Relaxed structures from a DFT study of EtCOOH adsorbed on Co(0001), with a full layer of H in fcc hollows

They can include metastable forms and reference structures, such as a clean host or a free molecule. Learned potentials proposed many of the starting structures, and made any amorphous part.

A slab (C3Co64H22O2, net moment 115.7 μB), relaxed in r2SCAN+rVV10 with the first 32 atoms held:
91
Lattice="9.8533 0 0 -4.9267 8.5332 0 0 0 28" pbc="T T F"
Co 0 1.422 5
Co 2.463 1.422 5
Co 4.927 1.422 5
Co 7.39 1.422 5
Co -1.232 3.555 5
Co 1.232 3.555 5
Co 3.695 3.555 5
Co 6.158 3.555 5
Co -2.463 5.689 5
Co 0 5.689 5
Co 2.463 5.689 5
Co 4.927 5.689 5
Co -3.695 7.822 5
Co -1.232 7.822 5
Co 1.232 7.822 5
Co 3.695 7.822 5
Co 1.232 0.711 7.001
Co 3.695 0.711 7.001
Co 6.158 0.711 7.001
Co 8.622 0.711 7.001
Co 0 2.844 7.001
Co 2.463 2.844 7.001
Co 4.927 2.844 7.001
Co 7.39 2.844 7.001
Co -1.232 4.978 7.001
Co 1.232 4.978 7.001
Co 3.695 4.978 7.001
Co 6.158 4.978 7.001
Co -2.463 7.111 7.001
Co 0 7.111 7.001
Co 2.463 7.111 7.001
Co 4.927 7.111 7.001
Co -0.026 1.436 9.054
Co 2.437 1.436 9.054
Co 4.902 1.436 9.054
Co 7.365 1.436 9.055
Co -1.257 3.57 9.052
Co 1.206 3.569 9.052
Co 3.67 3.569 9.053
Co 6.133 3.57 9.055
Co -2.49 5.704 9.053
Co -0.026 5.703 9.051
Co 2.439 5.704 9.052
Co 4.902 5.704 9.054
Co -3.721 7.837 9.054
Co -1.258 7.836 9.053
Co 1.206 7.837 9.052
Co 3.67 7.836 9.054
Co 1.208 0.727 11.04
Co 3.668 0.726 11.034
Co 6.137 0.724 11.042
Co 8.595 0.722 11.037
Co -0.023 2.856 11.033
Co 2.438 2.856 11.036
Co 4.902 2.858 11.038
Co 7.363 2.858 11.034
Co -1.259 4.992 11.033
Co 1.208 4.987 11.023
Co 3.672 4.993 11.034
Co 6.133 4.991 11.037
Co -2.49 7.126 11.035
Co -0.028 7.128 11.027
Co 2.445 7.13 11.035
Co 4.9 7.123 11.038
H -0.031 4.278 11.945
H 2.451 4.272 11.947
H 1.217 6.419 11.926
H 2.442 0.011 11.965
H 4.904 0.018 11.956
H 7.366 0.009 11.976
H 9.833 0.014 11.962
H 1.211 2.149 11.967
H 3.673 2.147 11.962
H 6.137 2.143 11.966
H 8.599 2.144 11.954
H 4.905 4.279 11.963
H 7.369 4.276 11.961
H -1.254 6.41 11.953
H 3.666 6.409 11.967
H 6.137 6.411 11.964
H -1.607 5.191 14.145
H -0.266 3.032 14.158
H 1.032 7.407 14.319
O 1.451 5.169 14.398
C 0.377 5.675 14.619
O 0.185 7.013 14.578
C -0.894 4.945 14.941
C -0.699 3.446 15.07
H -1.655 2.952 15.251
H -1.315 5.387 15.848
H -0.022 3.208 15.89

A slab (C3Co64H22O2, net moment 115.7 μB), relaxed in r2SCAN+rVV10 with the first 32 atoms held:
91
Lattice="9.8533 0 0 -4.9267 8.5332 0 0 0 28" pbc="T T F"
Co 0 1.422 5
Co 2.463 1.422 5
Co 4.927 1.422 5
Co 7.39 1.422 5
Co -1.232 3.555 5
Co 1.232 3.555 5
Co 3.695 3.555 5
Co 6.158 3.555 5
Co -2.463 5.689 5
Co 0 5.689 5
Co 2.463 5.689 5
Co 4.927 5.689 5
Co -3.695 7.822 5
Co -1.232 7.822 5
Co 1.232 7.822 5
Co 3.695 7.822 5
Co 1.232 0.711 7.001
Co 3.695 0.711 7.001
Co 6.158 0.711 7.001
Co 8.622 0.711 7.001
Co 0 2.844 7.001
Co 2.463 2.844 7.001
Co 4.927 2.844 7.001
Co 7.39 2.844 7.001
Co -1.232 4.978 7.001
Co 1.232 4.978 7.001
Co 3.695 4.978 7.001
Co 6.158 4.978 7.001
Co -2.463 7.111 7.001
Co 0 7.111 7.001
Co 2.463 7.111 7.001
Co 4.927 7.111 7.001
Co -0.024 1.435 9.053
Co 2.439 1.436 9.055
Co 4.902 1.436 9.052
Co 7.366 1.435 9.052
Co -1.255 3.57 9.051
Co 1.208 3.57 9.054
Co 3.67 3.57 9.053
Co 6.133 3.569 9.051
Co -2.488 5.703 9.053
Co -0.023 5.703 9.054
Co 2.438 5.703 9.054
Co 4.901 5.703 9.053
Co -3.719 7.836 9.055
Co -1.256 7.835 9.055
Co 1.207 7.835 9.054
Co 3.67 7.835 9.054
Co 1.208 0.724 11.038
Co 3.67 0.724 11.035
Co 6.136 0.722 11.033
Co 8.599 0.722 11.034
Co -0.021 2.859 11.034
Co 2.439 2.857 11.036
Co 4.901 2.859 11.035
Co 7.368 2.853 11.022
Co -1.248 4.997 11.034
Co 1.206 4.989 11.038
Co 3.67 4.992 11.036
Co 6.131 4.994 11.028
Co -2.484 7.123 11.043
Co -0.025 7.123 11.037
Co 2.441 7.126 11.039
Co 4.901 7.126 11.035
H 6.13 2.144 11.946
H 8.61 2.138 11.946
H 7.376 4.285 11.926
H 2.443 0.01 11.966
H 4.905 0.011 11.957
H 7.371 0.015 11.963
H 9.832 0.013 11.963
H 1.212 2.145 11.963
H 3.675 2.143 11.961
H -0.027 4.276 11.966
H 2.442 4.278 11.963
H 4.905 4.275 11.957
H -1.254 6.41 11.975
H 1.212 6.413 11.963
H 3.675 6.41 11.965
H 6.137 6.417 11.958
H 6.13 0.826 14.15
H 4.659 2.898 14.154
H -2.697 5.271 14.329
O 7.713 3.063 14.4
C 6.611 3.5 14.625
O 6.336 4.824 14.589
C 5.388 2.691 14.947
C 5.676 1.207 15.066
H 4.755 0.653 15.249
H 6.371 1.006 15.882
H 4.945 3.102 15.858

A slab (C3Co64H22O2, net moment 115.7 μB), relaxed in r2SCAN+rVV10 with the first 32 atoms held:
91
Lattice="9.8533 0 0 -4.9267 8.5332 0 0 0 28" pbc="T T F"
Co 0 1.422 5
Co 2.463 1.422 5
Co 4.927 1.422 5
Co 7.39 1.422 5
Co -1.232 3.555 5
Co 1.232 3.555 5
Co 3.695 3.555 5
Co 6.158 3.555 5
Co -2.463 5.689 5
Co 0 5.689 5
Co 2.463 5.689 5
Co 4.927 5.689 5
Co -3.695 7.822 5
Co -1.232 7.822 5
Co 1.232 7.822 5
Co 3.695 7.822 5
Co 1.232 0.711 7.001
Co 3.695 0.711 7.001
Co 6.158 0.711 7.001
Co 8.622 0.711 7.001
Co 0 2.844 7.001
Co 2.463 2.844 7.001
Co 4.927 2.844 7.001
Co 7.39 2.844 7.001
Co -1.232 4.978 7.001
Co 1.232 4.978 7.001
Co 3.695 4.978 7.001
Co 6.158 4.978 7.001
Co -2.463 7.111 7.001
Co 0 7.111 7.001
Co 2.463 7.111 7.001
Co 4.927 7.111 7.001
Co -0.023 1.437 9.05
Co 2.441 1.437 9.054
Co 4.902 1.437 9.054
Co 7.365 1.437 9.05
Co -1.256 3.572 9.052
Co 1.209 3.572 9.054
Co 3.67 3.571 9.054
Co 6.133 3.571 9.053
Co -2.487 5.703 9.054
Co -0.024 5.704 9.056
Co 2.439 5.703 9.054
Co 4.901 5.704 9.054
Co -3.719 7.836 9.054
Co -1.256 7.837 9.056
Co 1.207 7.837 9.055
Co 3.671 7.835 9.051
Co 1.209 0.725 11.034
Co 3.673 0.725 11.039
Co 6.135 0.727 11.04
Co 8.6 0.717 11.02
Co -0.017 2.866 11.027
Co 2.439 2.857 11.037
Co 4.902 2.86 11.037
Co 7.36 2.861 11.023
Co -1.251 4.991 11.043
Co 1.206 4.992 11.042
Co 3.672 4.99 11.037
Co 6.131 4.995 11.034
Co -2.487 7.125 11.037
Co -0.022 7.127 11.039
Co 2.439 7.124 11.034
Co 4.905 7.128 11.036
H 8.601 2.143 11.912
H 2.444 0.013 11.961
H 4.909 0.014 11.968
H 7.371 0.015 11.952
H 9.834 0.014 11.957
H 1.211 2.142 11.956
H 3.674 2.146 11.962
H 6.136 2.145 11.96
H -0.025 4.281 11.976
H 2.443 4.279 11.963
H 4.908 4.278 11.965
H 7.371 4.287 11.95
H -1.252 6.409 11.965
H 1.215 6.413 11.966
H 3.676 6.412 11.955
H 6.135 6.415 11.964
H 3.405 7.617 14.193
H 6.459 0.793 14.251
H -1.47 3.644 14.272
O -0.429 1.625 14.42
C 8.253 1.81 14.642
O 7.685 3.035 14.559
C 7.246 0.76 15.013
C 2.93 7.909 15.129
H 2.163 7.172 15.37
H 6.76 1.077 15.94
H 3.695 7.883 15.905

A slab (C3Co64H22O2, net moment 115.7 μB), relaxed in r2SCAN+rVV10 with the first 32 atoms held:
91
Lattice="9.8533 0 0 -4.9267 8.5332 0 0 0 28" pbc="T T F"
Co 0 1.422 5
Co 2.463 1.422 5
Co 4.927 1.422 5
Co 7.39 1.422 5
Co -1.232 3.555 5
Co 1.232 3.555 5
Co 3.695 3.555 5
Co 6.158 3.555 5
Co -2.463 5.689 5
Co 0 5.689 5
Co 2.463 5.689 5
Co 4.927 5.689 5
Co -3.695 7.822 5
Co -1.232 7.822 5
Co 1.232 7.822 5
Co 3.695 7.822 5
Co 1.232 0.711 7.001
Co 3.695 0.711 7.001
Co 6.158 0.711 7.001
Co 8.622 0.711 7.001
Co 0 2.844 7.001
Co 2.463 2.844 7.001
Co 4.927 2.844 7.001
Co 7.39 2.844 7.001
Co -1.232 4.978 7.001
Co 1.232 4.978 7.001
Co 3.695 4.978 7.001
Co 6.158 4.978 7.001
Co -2.463 7.111 7.001
Co 0 7.111 7.001
Co 2.463 7.111 7.001
Co 4.927 7.111 7.001
Co -0.025 1.436 9.054
Co 2.439 1.436 9.054
Co 4.903 1.437 9.056
Co 7.365 1.436 9.056
Co -1.256 3.569 9.052
Co 1.208 3.569 9.052
Co 3.671 3.57 9.055
Co 6.134 3.57 9.054
Co -2.489 5.704 9.051
Co -0.023 5.704 9.05
Co 2.44 5.705 9.053
Co 4.902 5.704 9.054
Co -3.721 7.837 9.054
Co -1.256 7.837 9.052
Co 1.209 7.838 9.054
Co 3.671 7.837 9.055
Co 1.209 0.725 11.036
Co 3.671 0.724 11.038
Co 6.134 0.725 11.042
Co 8.598 0.726 11.037
Co -0.023 2.856 11.035
Co 2.441 2.859 11.036
Co 4.905 2.859 11.038
Co 7.366 2.858 11.037
Co -1.256 4.991 11.021
Co 1.211 4.991 11.029
Co 3.672 4.992 11.036
Co 6.132 4.995 11.037
Co -2.493 7.128 11.03
Co -0.021 7.13 11.03
Co 2.44 7.126 11.038
Co 4.905 7.122 11.039
H -0.018 4.276 11.942
H 7.365 4.282 11.95
H -1.252 6.42 11.931
H 2.443 0.012 11.963
H 4.903 0.011 11.968
H 7.371 0.011 11.967
H 9.834 0.012 11.961
H 1.212 2.146 11.96
H 3.674 2.146 11.961
H 6.139 2.146 11.967
H 8.605 2.148 11.963
H 2.445 4.277 11.96
H 4.907 4.279 11.963
H 1.207 6.413 11.952
H 3.671 6.412 11.965
H 6.142 6.409 11.968
H 0.331 3.023 14.241
H 7.65 3.173 14.199
O -1.144 5.709 14.435
H 1.026 6.396 14.378
C -0.194 5.005 14.68
O 1.077 5.469 14.655
C -0.24 3.544 15.018
C -1.655 3.008 15.127
H 8.211 1.938 15.335
H 0.33 3.396 15.94
H 7.65 3.511 15.924

A slab (C3Co64H22O2, net moment 98.7 μB), relaxed in rev-vdW-DF2 with the first 32 atoms held:
91
Lattice="9.8918 0 0 -4.9459 8.5665 0 0 0 28.1092" pbc="T T F"
Co 0 1.428 5.019
Co 2.473 1.428 5.019
Co 4.946 1.428 5.019
Co 7.419 1.428 5.019
Co -1.237 3.569 5.019
Co 1.237 3.569 5.019
Co 3.709 3.569 5.019
Co 6.182 3.569 5.019
Co -2.473 5.711 5.019
Co 0 5.711 5.019
Co 2.473 5.711 5.019
Co 4.946 5.711 5.019
Co -3.709 7.853 5.019
Co -1.237 7.853 5.019
Co 1.237 7.853 5.019
Co 3.709 7.853 5.019
Co 1.237 0.714 7.028
Co 3.709 0.714 7.028
Co 6.182 0.714 7.028
Co 8.656 0.714 7.028
Co 0 2.855 7.028
Co 2.473 2.855 7.028
Co 4.946 2.855 7.028
Co 7.419 2.855 7.028
Co -1.237 4.997 7.028
Co 1.237 4.997 7.028
Co 3.709 4.997 7.028
Co 6.182 4.997 7.028
Co -2.473 7.139 7.028
Co 0 7.139 7.028
Co 2.473 7.139 7.028
Co 4.946 7.139 7.028
Co -0.001 1.428 9.049
Co 2.471 1.428 9.048
Co 4.944 1.428 9.046
Co 7.418 1.427 9.046
Co -1.237 3.57 9.047
Co 1.235 3.57 9.048
Co 3.707 3.57 9.047
Co 6.181 3.57 9.046
Co -2.474 5.712 9.048
Co -0.001 5.712 9.047
Co 2.471 5.712 9.049
Co 4.944 5.712 9.048
Co -3.71 7.853 9.049
Co -1.238 7.853 9.048
Co 1.235 7.852 9.047
Co 3.708 7.853 9.048
Co 1.234 0.715 11.031
Co 3.707 0.714 11.028
Co 6.181 0.713 11.026
Co 8.654 0.715 11.029
Co -0.002 2.856 11.029
Co 2.47 2.857 11.03
Co 4.943 2.857 11.026
Co 7.419 2.855 11.023
Co -1.237 4.999 11.028
Co 1.233 4.997 11.032
Co 3.706 4.998 11.029
Co 6.18 4.998 11.027
Co -2.475 7.139 11.033
Co -0.001 7.139 11.029
Co 2.472 7.139 11.031
Co 4.943 7.14 11.03
H 4.94 0.003 11.949
H 3.705 2.143 11.948
H 6.173 2.143 11.94
H 8.653 2.141 11.95
H -2.474 4.289 11.939
H 4.941 4.283 11.948
H 2.469 0.002 11.954
H 7.414 0.005 11.95
H 9.885 0.004 11.954
H 1.232 2.145 11.954
H -0.009 4.285 11.954
H 2.468 4.285 11.954
H -1.241 6.426 11.955
H 1.232 6.429 11.954
H 3.704 6.427 11.954
H 6.176 6.428 11.952
H 6.264 0.671 14.17
H 4.666 2.663 14.169
O 7.712 3.013 14.506
H -2.865 5.2 14.502
C 6.574 3.378 14.72
O 6.218 4.693 14.721
C 5.389 2.484 14.986
C 5.76 1.011 15.085
H 4.86 0.398 15.231
H 6.445 0.83 15.924
H 4.888 2.846 15.898

A slab (C3Co64H22O2, net moment 100.5 μB), relaxed in vdW-DF2 with the first 32 atoms held:
91
Lattice="10.2031 0 0 -5.1016 8.8362 0 0 0 28.994" pbc="T T F"
Co 0 1.472 5.178
Co 2.55 1.472 5.178
Co 5.102 1.472 5.178
Co 7.652 1.472 5.178
Co -1.276 3.681 5.178
Co 1.276 3.681 5.178
Co 3.826 3.681 5.178
Co 6.377 3.681 5.178
Co -2.55 5.891 5.178
Co 0 5.891 5.178
Co 2.55 5.891 5.178
Co 5.102 5.891 5.178
Co -3.826 8.1 5.178
Co -1.276 8.1 5.178
Co 1.276 8.1 5.178
Co 3.826 8.1 5.178
Co 1.276 0.736 7.25
Co 3.826 0.736 7.25
Co 6.377 0.736 7.25
Co 8.928 0.736 7.25
Co 0 2.945 7.25
Co 2.55 2.945 7.25
Co 5.102 2.945 7.25
Co 7.652 2.945 7.25
Co -1.276 5.155 7.25
Co 1.276 5.155 7.25
Co 3.826 5.155 7.25
Co 6.377 5.155 7.25
Co -2.55 7.363 7.25
Co 0 7.363 7.25
Co 2.55 7.363 7.25
Co 5.102 7.363 7.25
Co -0.002 1.474 9.334
Co 2.548 1.474 9.333
Co 5.098 1.473 9.33
Co 7.65 1.473 9.331
Co -1.277 3.684 9.332
Co 1.273 3.683 9.333
Co 3.822 3.683 9.331
Co 6.374 3.683 9.33
Co -2.553 5.893 9.333
Co -0.002 5.892 9.333
Co 2.548 5.892 9.334
Co 5.098 5.893 9.333
Co -3.829 8.101 9.335
Co -1.278 8.101 9.334
Co 1.273 8.1 9.332
Co 3.824 8.1 9.333
Co 1.271 0.739 11.381
Co 3.821 0.738 11.379
Co 6.373 0.736 11.373
Co 8.924 0.738 11.379
Co -0.004 2.947 11.379
Co 2.546 2.948 11.38
Co 5.095 2.948 11.372
Co 7.651 2.946 11.37
Co -1.277 5.158 11.379
Co 1.27 5.156 11.382
Co 3.821 5.157 11.379
Co 6.372 5.157 11.376
Co -2.555 7.365 11.383
Co -0.004 7.364 11.38
Co 2.547 7.366 11.381
Co 5.097 7.366 11.381
H 2.544 0.004 12.274
H 5.093 0.005 12.268
H 7.644 0.006 12.27
H 10.194 0.005 12.273
H 1.268 2.214 12.273
H 3.821 2.213 12.271
H 6.364 2.213 12.254
H 8.922 2.21 12.264
H -0.011 4.422 12.273
H 2.542 4.422 12.273
H 5.094 4.418 12.266
H 7.647 4.426 12.257
H -1.284 6.63 12.276
H 1.268 6.633 12.273
H 3.818 6.631 12.273
H 6.369 6.631 12.273
H 6.455 0.611 14.617
H 4.865 2.61 14.645
H 7.198 5.197 14.947
O 7.927 2.996 14.951
C 6.782 3.344 15.165
O 6.402 4.673 15.161
C 5.595 2.437 15.444
C 5.974 0.951 15.535
H 5.079 0.347 15.697
H 6.666 0.772 16.359
H 5.114 2.786 16.362
